Relaxed crystal structures

Pt3InAl2 (P6/mmm), relaxed in r2SCAN:
{"group": "P6/mmm", "cell": {"a": 5.534, "c": 4.096}, "sites": [["In", "1a", 0, 0, 0], ["Pt", "3f", 0.5, 0, 0], ["Al", "2d", "1/3", "2/3", 0.5]]}

Pt3In2Al (P6/mmm), relaxed in r2SCAN:
{"group": "P6/mmm", "cell": {"a": 5.431, "c": 4.609}, "sites": [["Al", "1a", 0, 0, 0], ["Pt", "3f", 0.5, 0, 0], ["In", "2d", "1/3", "2/3", 0.5]]}

KPt3Al2 (P6/mmm), relaxed in r2SCAN:
{"group": "P6/mmm", "cell": {"a": 5.721, "c": 3.863}, "sites": [["K", "1b", 0, 0, 0.5], ["Pt", "3f", 0.5, 0, 0], ["Al", "2d", "1/3", "2/3", 0.5]]}

SrPt3AlSi (P-6m2), relaxed in PBE:
{"group": "P-6m2", "cell": {"a": 5.681, "c": 3.902}, "sites": [["Sr", "1b", 0, 0, 0.5], ["Pt", "3j", 0.4985, 0.5015, 0], ["Si", "1d", "1/3", "2/3", 0.5], ["Al", "1f", "2/3", "1/3", 0.5]]}

CaPt3Al2 (P6/mmm), relaxed in PBE:
{"group": "P6/mmm", "cell": {"a": 5.633, "c": 3.936}, "sites": [["Ca", "1b", 0, 0, 0.5], ["Pt", "3f", 0.5, 0, 0], ["Al", "2d", "1/3", "2/3", 0.5]]}

SrNiPt2Al2 (Cmmm), relaxed in r2SCAN:
{"group": "Cmmm", "cell": {"a": 5.708, "b": 9.398, "c": 3.87}, "sites": [["Sr", "2d", 0, 0, 0.5], ["Ni", "2b", 0.5, 0, 0], ["Pt", "4e", 0.25, 0.25, 0], ["Al", "4j", 0, 0.3438, 0.5]]}

KPt3AlSi (P-6m2), relaxed in PBE:
{"group": "P-6m2", "cell": {"a": 5.752, "c": 3.826}, "sites": [["K", "1b", 0, 0, 0.5], ["Pt", "3j", 0.4981, 0.5019, 0], ["Si", "1d", "1/3", "2/3", 0.5], ["Al", "1f", "2/3", "1/3", 0.5]]}

CaNiPt2Al2 (Cmmm), relaxed in r2SCAN:
{"group": "Cmmm", "cell": {"a": 5.599, "b": 9.189, "c": 3.869}, "sites": [["Ca", "2d", 0, 0, 0.5], ["Ni", "2b", 0.5, 0, 0], ["Pt", "4e", 0.25, 0.25, 0], ["Al", "4j", 0, 0.3435, 0.5]]}

SrNiPt2Al2 (Cmmm), relaxed in PBE:
{"group": "Cmmm", "cell": {"a": 5.736, "b": 9.471, "c": 3.908}, "sites": [["Sr", "2d", 0, 0, 0.5], ["Ni", "2b", 0.5, 0, 0], ["Pt", "4e", 0.25, 0.25, 0], ["Al", "4j", 0, 0.3434, 0.5]]}
